Relaxed structures from a DFT study of the reaction O-H* + In(acac)3 → O-In(acac)2* + Hacac (first ligand exchange) on amorphous InGaZnO4 with 6.9 OH per nm²

They can include metastable forms and reference structures, such as a clean host or a free molecule. Learned potentials proposed many of the starting structures, and made any amorphous part.

A slab (C10Ga12H27In13O59Zn12), relaxed in r2SCAN+rVV10 with the first 49 atoms held:
133
Lattice="10.829 0 0 0.3179 10.7511 0 0 0 32.5" pbc="T T F"
H 6.159 1.301 6.038
H 9.985 6.903 6
O 6.706 1.677 6.732
H 1.831 8.44 6.737
O 10.09 6.826 6.95
O 8.868 9.608 7.05
H 6.772 5.285 7.134
O 2.513 8.651 7.381
H 3.297 10.146 7.561
Zn 3.717 7.121 7.902
Zn 6.086 3.032 8.03
O 6.423 4.947 7.963
O 2.601 5.678 8.016
In 7.698 0.346 8.124
Zn 0.766 6.134 8.088
Ga 9.493 8.29 8.071
O 3.888 10.652 8.162
O 5.386 7.717 8.442
O 4.489 2.702 9.114
O 0.259 7.92 9.051
O 1.716 3.176 9.243
Zn 1.709 9.127 9.236
Ga 4.83 9.322 9.173
O 7.258 2.042 9.269
In 2.622 1.39 9.402
H 9.552 5.044 9.396
O 10.501 5.272 9.447
O 6.345 10.305 9.376
O 8.415 7.617 9.45
In 3.377 4.463 9.578
In 6.727 6.307 9.645
O 9.246 10.389 9.787
O 0.994 0.127 9.881
O 3.435 8.629 10.243
In 5.629 1.426 10.6
O 8.09 4.944 10.619
O 4.987 5.459 10.582
Ga 10.218 0.599 10.681
O 9.913 2.411 10.734
Zn 8.079 2.971 10.749
In 10.23 7.105 10.838
In 7.68 9.351 10.783
In 0.573 3.853 10.89
O 3.678 0.929 11.12
O 2.184 5.177 11.183
Zn 4.381 7.154 11.381
O 6.287 7.765 11.385
O 6.467 2.804 11.964
Zn 2.419 8.977 11.968
O 0.557 8.514 11.886
O 6.57 0.07 11.977
O 1.528 2.29 12.071
O 10.387 5.543 12.199
Zn 5.671 4.568 12.292
Ga 8.67 4.986 12.433
O 9.955 0.339 12.525
O 8.751 8.314 12.487
Ga 2.894 1.189 12.867
O 3.327 7.33 12.918
Ga 7.087 7.534 13.064
Ga 10.272 9.338 13.102
O 8.892 3.314 13.198
O 7.165 5.713 13.203
In 2.328 5.436 13.253
O 3.071 10.105 13.325
In 10.755 2.183 13.43
In 6.551 1.271 13.602
O 4.273 4.616 13.663
O 4.452 1.654 13.9
Zn 4.127 8.63 14.176
O 0.974 4.027 14.324
O 6.048 8.405 14.281
O 1.615 1.333 14.471
O 1.205 6.586 14.712
Ga 4.708 3.249 14.789
O 10.783 9.593 14.858
O 6.596 2.952 15.038
Ga 8.395 3.408 15.003
O 7.822 10.732 14.976
H 1.736 7.237 15.218
Zn 1.889 10.293 15.187
O 9.716 2.148 15.425
O 9.083 5.069 15.447
Ga 0.179 5.228 15.548
Ga 7.021 9.214 15.645
Zn 9.251 0.335 15.723
O 2.85 8.656 15.693
H 4.901 6.241 15.855
O 8.329 7.956 15.997
In 1.499 2.556 16.123
O 3.58 3.276 16.28
Zn 10.295 8.47 16.369
H 3.262 8.71 16.568
H 3.47 4.169 16.678
Ga 8.632 6.32 16.772
C 5.114 6.339 16.925
O 1.466 0.652 17.046
O 0.641 4.167 17.032
O 10.506 6.669 17.027
O 5.853 9.596 16.981
H 5.711 10.546 17.041
H 5.834 7.134 17.098
H 5.558 5.403 17.277
O 2.901 5.754 17.426
O 10.055 10.152 17.397
H 0.644 0.427 17.511
C 3.844 6.583 17.672
H 9.404 10.105 18.101
O 7.757 5.699 18.197
In 0.981 5.633 18.477
C 3.751 7.678 18.538
H 4.626 8.31 18.598
H 8.445 5.5 18.854
C 2.618 8.098 19.249
O 1.49 7.5 19.32
H 2.336 10.19 19.26
H 8.08 3.31 19.401
H 3.078 1.832 19.727
O 10.112 5.006 19.663
O 2.085 4.375 19.825
C 2.682 9.418 19.957
C 10.02 3.803 20.107
C 1.625 3.271 20.258
H 3.699 9.67 20.251
C 0.263 2.952 20.379
C 8.622 3.321 20.351
C 2.655 2.252 20.645
H 10.852 1.968 20.756
H 8.596 2.33 20.799
H 2.019 9.412 20.821
H 8.1 4.03 20.997
H 2.242 1.441 21.24
H 3.468 2.742 21.181

A slab (C10Ga12H27In13O59Zn12), relaxed in r2SCAN+rVV10 with the first 49 atoms held:
133
Lattice="10.829 0 0 0.3179 10.7511 0 0 0 32.5" pbc="T T F"
H 6.159 1.301 6.038
H 9.985 6.903 6
O 6.706 1.677 6.732
H 1.832 8.44 6.737
O 10.09 6.826 6.95
O 8.868 9.608 7.05
H 6.772 5.285 7.134
O 2.513 8.651 7.381
H 3.297 10.146 7.561
Zn 3.717 7.121 7.902
Zn 6.086 3.032 8.03
O 6.423 4.947 7.963
O 2.601 5.678 8.016
In 7.698 0.346 8.124
Zn 0.766 6.134 8.088
Ga 9.493 8.29 8.071
O 3.888 10.652 8.162
O 5.386 7.717 8.442
O 4.489 2.702 9.114
O 0.259 7.92 9.051
O 1.716 3.176 9.243
Zn 1.709 9.127 9.236
Ga 4.83 9.322 9.173
O 7.258 2.042 9.269
In 2.622 1.39 9.402
H 9.552 5.044 9.396
O 10.501 5.272 9.447
O 6.345 10.305 9.376
O 8.415 7.617 9.45
In 3.377 4.463 9.578
In 6.727 6.307 9.645
O 9.246 10.39 9.787
O 0.994 0.127 9.881
O 3.435 8.628 10.243
In 5.629 1.426 10.6
O 8.09 4.944 10.619
O 4.987 5.459 10.582
Ga 10.218 0.599 10.681
O 9.913 2.411 10.734
Zn 8.079 2.971 10.749
In 10.23 7.105 10.838
In 7.68 9.351 10.783
In 0.573 3.853 10.89
O 3.678 0.929 11.12
O 2.184 5.177 11.183
Zn 4.381 7.154 11.381
O 6.286 7.765 11.385
O 6.467 2.804 11.964
Zn 2.419 8.978 11.968
O 0.557 8.512 11.887
O 6.57 0.07 11.977
O 1.528 2.292 12.07
O 10.387 5.542 12.198
Zn 5.671 4.568 12.292
Ga 8.67 4.987 12.432
O 9.956 0.337 12.525
O 8.751 8.312 12.488
Ga 2.894 1.19 12.867
O 3.327 7.33 12.918
Ga 7.086 7.535 13.065
Ga 10.273 9.336 13.103
O 8.891 3.312 13.195
O 7.165 5.713 13.202
In 2.327 5.436 13.253
O 3.071 10.105 13.325
In 10.754 2.184 13.428
In 6.55 1.272 13.602
O 4.272 4.616 13.662
O 4.451 1.655 13.9
Zn 4.127 8.629 14.176
O 0.976 4.028 14.326
O 6.047 8.406 14.281
O 1.614 1.334 14.469
O 1.2 6.589 14.708
Ga 4.707 3.25 14.789
O 10.782 9.592 14.859
O 6.596 2.953 15.037
Ga 8.394 3.409 15.001
O 7.82 10.733 14.977
H 1.732 7.24 15.213
Zn 1.889 10.294 15.186
O 9.716 2.15 15.424
O 9.083 5.073 15.434
Ga 0.177 5.23 15.547
Ga 7.019 9.214 15.646
Zn 9.25 0.336 15.717
O 2.849 8.656 15.691
H 4.882 6.236 15.842
O 8.327 7.958 15.997
In 1.497 2.558 16.122
O 3.578 3.276 16.279
Zn 10.29 8.472 16.373
H 3.262 8.707 16.564
H 3.469 4.169 16.678
Ga 8.628 6.316 16.763
C 5.104 6.334 16.911
O 1.468 0.653 17.044
O 0.63 4.165 17.033
O 10.502 6.668 17.025
O 5.851 9.593 16.983
H 5.825 7.129 17.078
H 5.714 10.542 17.051
H 5.55 5.398 17.259
O 2.895 5.746 17.428
O 10.061 10.161 17.394
H 0.643 0.424 17.502
C 3.838 6.578 17.666
H 9.423 10.134 18.111
O 7.747 5.674 18.174
In 0.975 5.63 18.479
C 3.748 7.675 18.528
H 4.622 8.309 18.581
H 8.429 5.505 18.845
C 2.614 8.102 19.236
H 2.386 10.201 19.199
O 1.488 7.502 19.314
H 8.041 3.351 19.531
O 10.102 5.058 19.682
H 3.061 1.857 19.836
O 2.065 4.36 19.828
C 2.677 9.432 19.924
C 9.989 3.883 20.189
C 1.583 3.29 20.317
H 3.687 9.663 20.261
C 0.215 3.017 20.48
C 8.583 3.447 20.477
C 2.592 2.264 20.737
H 1.977 9.457 20.757
H 10.784 2.058 20.906
H 8.542 2.505 21.017
H 8.072 4.224 21.049
H 2.153 1.448 21.306
H 3.378 2.748 21.317

A slab (C10Ga12H27In13O59Zn12), relaxed in r2SCAN+rVV10 with the first 49 atoms held:
133
Lattice="10.829 0 0 0.3179 10.7511 0 0 0 32.5" pbc="T T F"
H 6.159 1.301 6.038
H 9.985 6.903 6
O 6.706 1.677 6.732
H 1.832 8.44 6.737
O 10.09 6.826 6.95
O 8.868 9.608 7.05
H 6.772 5.285 7.134
O 2.513 8.651 7.381
H 3.297 10.146 7.561
Zn 3.717 7.121 7.902
Zn 6.086 3.032 8.03
O 6.423 4.947 7.963
O 2.601 5.678 8.016
In 7.698 0.346 8.124
Zn 0.766 6.134 8.088
Ga 9.493 8.29 8.071
O 3.888 10.652 8.162
O 5.386 7.717 8.442
O 4.489 2.702 9.114
O 0.259 7.92 9.051
O 1.716 3.176 9.243
Zn 1.709 9.127 9.236
Ga 4.83 9.322 9.173
O 7.258 2.042 9.269
In 2.622 1.39 9.402
H 9.552 5.044 9.396
O 10.501 5.272 9.447
O 6.345 10.305 9.376
O 8.415 7.617 9.45
In 3.377 4.463 9.578
In 6.727 6.307 9.645
O 9.246 10.39 9.787
O 0.994 0.127 9.881
O 3.435 8.628 10.243
In 5.629 1.426 10.6
O 8.09 4.944 10.619
O 4.987 5.459 10.582
Ga 10.218 0.599 10.681
O 9.913 2.411 10.734
Zn 8.079 2.971 10.749
In 10.23 7.105 10.838
In 7.68 9.351 10.783
In 0.573 3.853 10.89
O 3.678 0.929 11.12
O 2.184 5.177 11.183
Zn 4.381 7.154 11.381
O 6.286 7.765 11.385
O 6.467 2.804 11.964
Zn 2.419 8.978 11.968
O 0.557 8.513 11.887
O 6.57 0.07 11.977
O 1.528 2.291 12.071
O 10.386 5.543 12.198
Zn 5.67 4.568 12.292
Ga 8.669 4.987 12.432
O 9.955 0.338 12.525
O 8.752 8.312 12.488
Ga 2.894 1.19 12.867
O 3.327 7.33 12.918
Ga 7.086 7.534 13.064
Ga 10.273 9.337 13.103
O 8.892 3.314 13.197
O 7.164 5.713 13.202
In 2.326 5.438 13.252
O 3.069 10.106 13.326
In 10.754 2.183 13.429
In 6.55 1.273 13.601
O 4.271 4.616 13.662
O 4.451 1.654 13.901
Zn 4.126 8.631 14.176
O 0.974 4.03 14.324
O 6.047 8.405 14.279
O 1.615 1.335 14.471
O 1.19 6.595 14.699
Ga 4.706 3.25 14.788
O 10.781 9.594 14.859
O 6.595 2.953 15.038
Ga 8.393 3.409 15.001
O 7.82 10.734 14.976
H 1.724 7.24 15.209
Zn 1.888 10.295 15.187
O 9.716 2.15 15.425
O 9.081 5.073 15.441
Ga 0.175 5.233 15.544
Ga 7.016 9.217 15.644
Zn 9.249 0.337 15.721
O 2.849 8.659 15.692
H 4.891 6.245 15.85
O 8.322 7.96 16.002
In 1.494 2.56 16.122
O 3.578 3.276 16.28
Zn 10.289 8.474 16.371
H 3.263 8.714 16.565
H 3.47 4.169 16.677
Ga 8.628 6.32 16.77
C 5.106 6.348 16.919
O 1.457 0.657 17.046
O 0.635 4.171 17.029
O 10.503 6.672 17.025
O 5.835 9.606 16.967
H 5.697 10.556 17.023
H 5.823 7.146 17.088
H 5.555 5.415 17.274
O 2.895 5.757 17.423
O 10.046 10.155 17.398
H 0.635 0.434 17.511
C 3.836 6.589 17.667
H 9.387 10.104 18.095
O 7.751 5.691 18.188
In 0.977 5.633 18.476
C 3.741 7.682 18.535
H 4.614 8.318 18.591
H 8.436 5.491 18.848
C 2.608 8.1 19.248
O 1.483 7.497 19.324
H 2.309 10.188 19.253
H 8.081 3.305 19.38
H 3.087 1.834 19.734
O 10.109 5 19.656
O 2.083 4.374 19.822
C 2.668 9.422 19.951
C 10.019 3.795 20.095
H 3.685 9.685 20.234
C 1.625 3.27 20.254
C 8.622 3.307 20.331
C 0.264 2.946 20.367
C 2.656 2.254 20.648
H 10.854 1.96 20.741
H 8.596 2.312 20.769
H 2.014 9.414 20.821
H 8.097 4.009 20.983
H 2.24 1.443 21.241
H 3.463 2.747 21.19
